Relaxed structures from a DFT study of the (21-33) twin boundary in WC-type WC

They can include metastable forms and reference structures, such as a clean host or a free molecule. Learned potentials proposed many of the starting structures, and made any amorphous part.

One form of the boundary (36 C and 36 W atoms), relaxed in r2SCAN:
72
Lattice="4.0651 0 0 1.0435 7.6352 0 0 0 24.685" pbc="T T T"
C 1.724 0.037 0.257
W 4.798 6.843 0.369
C 2.758 2.673 0.897
W 0.728 1.834 1.005
C 3.812 5.314 1.601
W 1.775 4.483 1.693
C 3.818 0.302 2.283
W 2.829 7.125 2.4
C 0.772 2.948 2.879
W 2.815 2.103 3
C 1.821 5.611 3.607
W 3.86 4.736 3.73
C 1.886 0.609 4.226
W 4.928 7.404 4.505
C 2.864 3.121 4.905
W 0.796 2.373 4.958
W 1.855 4.842 5.578
C 3.911 5.831 5.763
C 0.56 0.851 6.515
W 2.617 1.687 6.698
C 4.629 5.731 7.126
W 2.516 6.717 7.297
C 3.48 3.111 7.993
W 1.405 3.94 8.05
C 2.494 0.524 8.559
W 0.444 1.351 8.693
C 2.434 5.523 9.192
W 4.49 6.331 9.29
C 1.402 2.857 9.94
W 3.425 3.698 10.027
C 0.368 0.229 10.571
W 2.404 1.054 10.699
C 4.439 5.245 11.226
W 2.397 6.071 11.337
C 3.384 2.595 11.923
W 1.349 3.429 12.034
C 3.384 7.598 12.599
W 0.311 0.792 12.711
C 2.351 4.962 13.239
W 4.381 5.801 13.348
C 1.297 2.321 13.943
W 3.334 3.152 14.036
C 1.291 7.333 14.626
W 2.28 0.51 14.742
C 4.336 4.688 15.221
W 2.294 5.532 15.342
C 3.288 2.024 15.949
W 1.248 2.9 16.072
C 3.222 7.026 16.569
W 0.18 0.232 16.848
C 2.245 4.514 17.247
W 4.312 5.263 17.3
W 3.253 2.793 17.921
C 1.198 1.804 18.105
C 4.548 6.784 18.857
W 2.492 5.948 19.041
C 0.479 1.904 19.468
W 2.593 0.919 19.639
C 1.628 4.525 20.335
W 3.703 3.695 20.392
C 2.615 7.111 20.902
W 4.665 6.284 21.035
C 2.675 2.112 21.534
W 0.618 1.304 21.633
C 3.706 4.778 22.283
W 1.683 3.938 22.369
C 4.741 7.406 22.913
W 2.705 6.582 23.042
C 0.67 2.391 23.569
W 2.712 1.564 23.679
C 1.725 5.041 24.265
W 3.759 4.206 24.376

One form of the boundary (36 C and 36 W atoms), relaxed in r2SCAN:
72
Lattice="4.0651 0 0 1.0435 7.6352 0 0 0 24.6854" pbc="T T T"
W 1.205 0.388 0.04
C 4.279 3.854 0.605
W 2.243 3.025 0.717
C 1.247 6.49 1.245
W 3.282 5.652 1.354
C 1.258 1.496 1.949
W 3.286 0.665 2.042
C 2.307 4.119 2.632
W 4.339 3.307 2.748
C 3.326 6.765 3.227
W 1.304 5.92 3.348
C 3.331 1.793 3.955
W 1.306 0.918 4.078
C 4.441 4.426 4.574
W 2.374 3.586 4.854
W 3.351 6.19 5.306
C 1.353 6.938 5.253
W 3.367 1.024 5.927
C 1.357 2.014 6.111
C 3.115 4.669 6.863
W 1.106 5.506 7.047
C 2.075 1.914 7.474
W 4.027 2.899 7.645
C 1.969 6.929 8.341
W 2.916 0.123 8.398
C 0.983 4.342 8.908
W 2.998 5.169 9.041
C 3.945 1.706 9.54
W 1.936 2.514 9.639
C 3.957 6.675 10.289
W 1.915 7.516 10.376
C 2.922 4.047 10.92
W 0.893 4.872 11.048
C 1.884 1.427 11.575
W 3.908 2.254 11.686
C 1.873 6.413 12.272
W 3.903 7.247 12.382
C 0.83 3.781 12.948
W 2.865 4.61 13.06
C 3.862 1.145 13.588
W 1.826 1.984 13.696
C 3.851 6.139 14.292
W 1.823 6.97 14.384
C 2.802 3.516 14.975
W 0.769 4.328 15.091
C 1.782 0.87 15.57
W 3.805 1.715 15.691
C 1.777 5.842 16.298
W 3.802 6.717 16.421
C 0.668 3.209 16.917
W 2.735 4.05 17.197
C 3.755 0.697 17.596
W 1.758 1.445 17.649
W 1.742 6.611 18.27
C 3.752 5.622 18.454
C 1.994 2.966 19.206
W 4.003 2.13 19.39
C 3.033 5.721 19.817
W 1.082 4.736 19.988
C 3.139 0.706 20.684
W 2.192 7.512 20.741
C 4.126 3.293 21.251
W 2.11 2.466 21.384
C 1.164 5.929 21.883
W 3.173 5.122 21.982
C 1.152 0.96 22.632
W 3.194 0.12 22.718
C 2.186 3.588 23.262
W 4.216 2.764 23.391
C 3.224 6.208 23.918
W 1.201 5.381 24.028
C 3.236 1.223 24.614

One form of the boundary (34 C and 34 W atoms), relaxed in r2SCAN:
68
Lattice="4.0651 0 0 1.0435 7.6352 0 0 0 23.8075" pbc="T T T"
C 1.645 1.037 0.191
W 3.687 0.215 0.311
C 2.689 3.671 0.868
W 0.648 2.846 0.982
C 3.741 6.308 1.558
W 1.706 5.476 1.677
C 3.735 1.313 2.203
W 1.703 0.478 2.316
C 0.715 3.947 2.894
W 2.741 3.119 2.995
C 1.752 6.565 3.582
W 3.779 5.752 3.699
C 1.786 1.593 4.193
W 3.807 0.741 4.32
C 2.789 4.23 4.922
W 0.771 3.368 5.034
C 3.836 6.872 5.546
W 1.766 6.048 5.743
C 3.903 1.791 6.246
W 1.874 0.99 6.262
C 0.832 4.447 6.846
W 2.838 3.602 7.031
W 0.057 0.423 8.142
C 2.201 1.625 8.228
W 4.696 5.328 8.713
C 2.696 4.518 8.857
C 1.334 1.76 9.429
W 3.459 2.706 9.649
C 1.503 6.877 10.032
W 2.445 0.052 10.233
C 4.544 4.238 10.757
W 2.501 5.086 10.846
C 3.437 1.572 11.477
W 1.418 2.419 11.561
C 3.464 6.598 12.094
W 1.421 7.42 12.215
C 2.42 3.964 12.772
W 4.46 4.789 12.886
C 1.367 1.327 13.462
W 3.403 2.159 13.581
C 1.373 6.323 14.107
W 3.406 7.157 14.22
C 4.393 3.688 14.798
W 2.367 4.516 14.899
C 3.357 1.07 15.486
W 1.329 1.883 15.603
C 3.323 6.042 16.097
W 1.302 6.894 16.224
C 2.32 3.405 16.825
W 4.337 4.267 16.938
C 1.273 0.763 17.45
W 3.343 1.587 17.647
C 1.206 5.844 18.15
W 3.234 6.645 18.166
C 4.277 3.188 18.749
W 2.271 4.033 18.934
W 0.986 7.212 20.046
C 2.908 6.01 20.132
W 0.413 2.307 20.617
C 2.413 3.118 20.761
C 3.774 5.875 21.332
W 1.649 4.93 21.552
C 3.605 0.758 21.936
W 2.664 7.583 22.136
W 2.608 2.55 22.749
C 0.565 3.397 22.661
C 1.672 6.063 23.381
W 3.69 5.216 23.465

One form of the boundary (74 C and 74 W atoms), relaxed in r2SCAN:
148
Lattice="8.1301 0 0 1.0435 7.6352 0 0 0 25.6912" pbc="T T T"
C 2.071 3.048 0.47
C 6.131 3.043 0.477
W 4.102 2.211 0.58
W 8.169 2.207 0.584
C 3.114 5.682 1.147
W 1.085 4.856 1.248
C 7.178 5.68 1.156
W 5.149 4.848 1.259
C 3.114 0.669 1.831
C 7.171 0.677 1.822
W 2.124 7.48 1.925
W 6.18 7.48 1.931
C 4.166 3.316 2.477
C 8.212 3.318 2.472
W 2.135 2.491 2.579
W 6.18 2.474 2.596
C 5.203 5.947 3.164
C 1.134 5.968 3.157
W 3.172 5.107 3.289
W 7.237 5.127 3.29
C 5.2 0.948 3.794
C 1.139 0.966 3.829
W 7.235 0.113 3.934
W 3.152 0.066 3.983
C 2.166 3.599 4.39
W 4.164 2.746 4.629
W 8.321 2.872 4.561
C 6.214 3.525 4.578
C 0.937 0.905 5.247
C 3.3 6.111 5.173
C 7.3 6.221 5.196
W 1.173 5.339 5.281
W 5.276 5.332 5.352
W 5.212 0.463 5.818
C 6.332 2.749 5.846
W 7.588 1.207 6.693
C 3.652 3.253 6.652
W 2.788 1.221 6.769
C 1.291 5.479 7.334
W 3.268 6.237 7.329
C 5.327 5.438 7.384
W 7.376 6.245 7.382
C 4.176 2.746 7.906
W 6.253 3.564 7.988
C 8.282 2.722 8.06
W 2.104 3.608 8.07
C 3.124 0.134 8.595
C 7.231 0.131 8.612
W 5.165 0.943 8.674
W 1.108 0.988 8.862
C 3.156 5.132 9.29
C 7.226 5.117 9.281
W 1.141 5.98 9.405
W 5.2 5.972 9.38
C 6.139 2.483 9.916
C 2.095 2.53 9.992
W 4.125 3.329 10.052
W 8.164 3.333 10.091
C 6.17 7.498 10.618
W 7.142 0.689 10.747
C 2.11 7.489 10.679
W 3.104 0.699 10.754
C 1.064 4.863 11.311
C 5.127 4.85 11.294
W 3.103 5.689 11.416
W 7.157 5.694 11.414
C 4.078 2.232 11.971
C 8.139 2.226 11.981
W 2.044 3.066 12.098
W 6.102 3.057 12.08
C 4.084 7.228 12.65
C 8.144 7.231 12.655
W 1.004 0.424 12.769
W 5.072 0.425 12.759
C 3.043 4.592 13.322
C 7.103 4.587 13.315
W 1.004 5.428 13.429
W 5.072 5.424 13.425
C 1.996 1.955 14.002
C 6.059 1.953 13.993
W 4.025 2.787 14.105
W 8.089 2.779 14.094
C 2.003 6.958 14.667
C 6.06 6.966 14.676
W 2.993 0.155 14.776
W 7.049 0.155 14.771
C 0.961 4.318 15.317
C 5.008 4.319 15.323
W 7.039 5.144 15.424
W 2.994 5.161 15.442
C 3.97 1.688 16.009
C 8.039 1.668 16.003
W 1.937 2.508 16.135
W 6.002 2.528 16.134
C 3.973 6.687 16.64
C 8.034 6.669 16.674
W 1.939 7.522 16.779
W 6.021 7.569 16.829
C 7.007 4.037 17.236
C 2.959 4.11 17.423
W 0.853 4.763 17.406
W 5.009 4.889 17.474
C 1.874 1.415 18.042
C 5.874 1.524 18.019
W 8.001 2.296 18.126
C 8.236 6.731 18.092
W 3.897 2.304 18.197
C 2.842 4.887 18.692
W 3.962 7.172 18.663
C 5.522 4.383 19.497
W 1.585 6.428 19.538
W 6.385 6.415 19.615
W 1.798 1.39 20.227
W 5.906 1.398 20.175
C 3.847 2.198 20.23
C 7.882 2.156 20.18
W 2.921 4.071 20.833
C 4.997 4.89 20.752
W 7.07 4.028 20.916
C 0.892 4.913 20.905
C 6.049 7.501 21.441
W 4.009 6.692 21.519
C 1.943 7.505 21.458
W 8.066 6.647 21.708
C 1.948 2.518 22.127
C 6.018 2.504 22.136
W 3.974 1.664 22.225
W 8.033 1.656 22.25
C 7.079 5.106 22.838
C 3.034 5.152 22.761
W 1.01 4.302 22.937
W 5.049 4.307 22.898
C 3.004 0.137 23.464
C 7.064 0.146 23.525
W 2.031 6.946 23.592
W 6.069 6.937 23.6
C 4.046 2.785 24.14
C 8.11 2.772 24.157
W 2.017 1.941 24.26
W 6.071 1.946 24.262
C 1.035 5.409 24.827
C 5.095 5.404 24.817
W 3.072 4.578 24.926
W 7.13 4.57 24.943
C 1.029 0.404 25.5
C 5.089 0.407 25.495
W 4.102 7.21 25.605
W 8.169 7.212 25.615

One form of the boundary (36 C and 36 W atoms), relaxed in r2SCAN:
72
Lattice="4.0651 0 0 1.0435 7.6352 0 0 0 24.7998" pbc="T T T"
W 3.888 4.304 0.103
C 1.856 0.128 0.664
W 4.927 6.94 0.776
C 2.901 2.773 1.303
W 0.865 1.931 1.424
C 3.938 5.409 2.005
W 1.903 4.586 2.126
C 3.963 0.387 2.68
W 2.954 7.206 2.821
C 0.898 3.055 3.315
W 2.957 2.169 3.394
C 1.957 5.701 3.981
W 3.994 4.871 4.139
C 2.042 0.702 4.701
W 5.081 7.467 4.918
C 2.971 3.141 5.154
W 0.94 2.453 5.395
C 4.015 6.081 6.25
W 3.186 4.246 6.707
C 0.5 0.751 6.891
W 2.539 1.383 7.115
C 4.474 5.706 7.628
W 2.39 6.56 7.82
C 3.329 2.973 8.389
W 1.277 3.865 8.481
C 2.355 0.417 9.019
W 0.335 1.234 9.142
C 2.29 5.413 9.697
W 4.348 6.243 9.801
C 1.268 2.763 10.381
W 3.301 3.594 10.495
C 0.234 0.135 11.035
W 2.275 0.969 11.164
C 4.291 5.138 11.703
W 2.263 5.972 11.822
C 3.25 2.501 12.391
W 1.22 3.332 12.503
C 3.253 7.507 13.064
W 0.181 0.696 13.176
C 2.207 4.862 13.703
W 4.244 5.704 13.824
C 1.171 2.226 14.405
W 3.206 3.05 14.525
C 1.145 7.248 15.08
W 2.154 0.429 15.22
C 4.21 4.58 15.715
W 2.151 5.466 15.794
C 3.152 1.934 16.381
W 1.114 2.764 16.539
C 3.066 6.934 17.101
W 0.028 0.168 17.318
C 2.138 4.495 17.554
W 4.169 5.183 17.795
C 1.093 1.554 18.649
W 1.923 3.389 19.107
C 4.608 6.884 19.291
W 2.57 6.252 19.515
C 0.635 1.93 20.028
W 2.718 1.075 20.219
C 1.78 4.662 20.789
W 3.831 3.77 20.881
C 2.753 7.218 21.419
W 4.774 6.401 21.542
C 2.818 2.222 22.097
W 0.761 1.392 22.201
C 3.84 4.872 22.781
W 1.808 4.041 22.895
C 4.875 7.501 23.434
W 2.834 6.666 23.564
C 0.818 2.497 24.103
W 2.846 1.664 24.222
C 1.858 5.135 24.791

The cleaved cell (36 C and 36 W atoms, net moment 0.3 μB), relaxed in r2SCAN:
72
Lattice="4.0651 0 0 1.0435 7.6352 0 0 0 37.685" pbc="T T F"
C 0.666 0.831 6.988
W 2.556 1.648 7.158
C 4.637 5.758 7.635
W 2.463 6.645 7.698
C 3.452 3.1 8.359
W 1.413 3.945 8.383
C 2.469 0.522 8.931
W 0.45 1.344 9.075
C 2.441 5.519 9.59
W 4.487 6.331 9.701
C 1.403 2.891 10.297
W 3.423 3.708 10.395
C 0.374 0.234 10.966
W 2.397 1.071 11.087
C 4.443 5.245 11.618
W 2.399 6.075 11.73
C 3.383 2.602 12.301
W 1.352 3.438 12.411
C 3.386 7.606 12.988
W 0.313 0.8 13.095
C 2.352 4.966 13.626
W 4.382 5.806 13.735
C 1.298 2.329 14.326
W 3.335 3.159 14.418
C 1.293 7.34 15.011
W 2.282 0.516 15.127
C 4.338 4.693 15.606
W 2.296 5.539 15.727
C 3.29 2.03 16.334
W 1.25 2.906 16.456
C 3.226 7.033 16.951
W 0.183 0.238 17.234
C 2.245 4.519 17.63
W 4.314 5.268 17.685
W 3.253 2.799 18.308
C 1.197 1.809 18.49
C 4.547 6.783 19.244
W 2.491 5.943 19.428
C 0.478 1.903 19.854
W 2.591 0.917 20.023
C 1.627 4.521 20.724
W 3.702 3.692 20.78
C 2.612 7.11 21.288
W 4.662 6.281 21.421
C 2.673 2.108 21.923
W 0.617 1.301 22.02
C 3.704 4.776 22.669
W 1.682 3.934 22.756
C 4.735 7.404 23.298
W 2.7 6.579 23.425
C 0.67 2.386 23.959
W 2.711 1.561 24.071
C 1.724 5.037 24.647
W 3.759 4.201 24.763
C 1.712 0.037 25.325
W 4.788 6.838 25.435
C 2.762 2.665 25.98
W 0.727 1.832 26.087
C 3.814 5.31 26.658
W 1.777 4.475 26.763
C 3.795 0.29 27.341
W 2.801 7.119 27.468
C 0.798 2.939 28.003
W 2.818 2.101 28.102
C 1.844 5.569 28.702
W 3.882 4.749 28.771
C 1.77 0.598 29.347
W 4.854 7.396 29.463
W 0.872 2.441 30.021
C 2.89 3.218 29.953
W 1.895 4.977 30.697
C 4.093 5.775 30.687
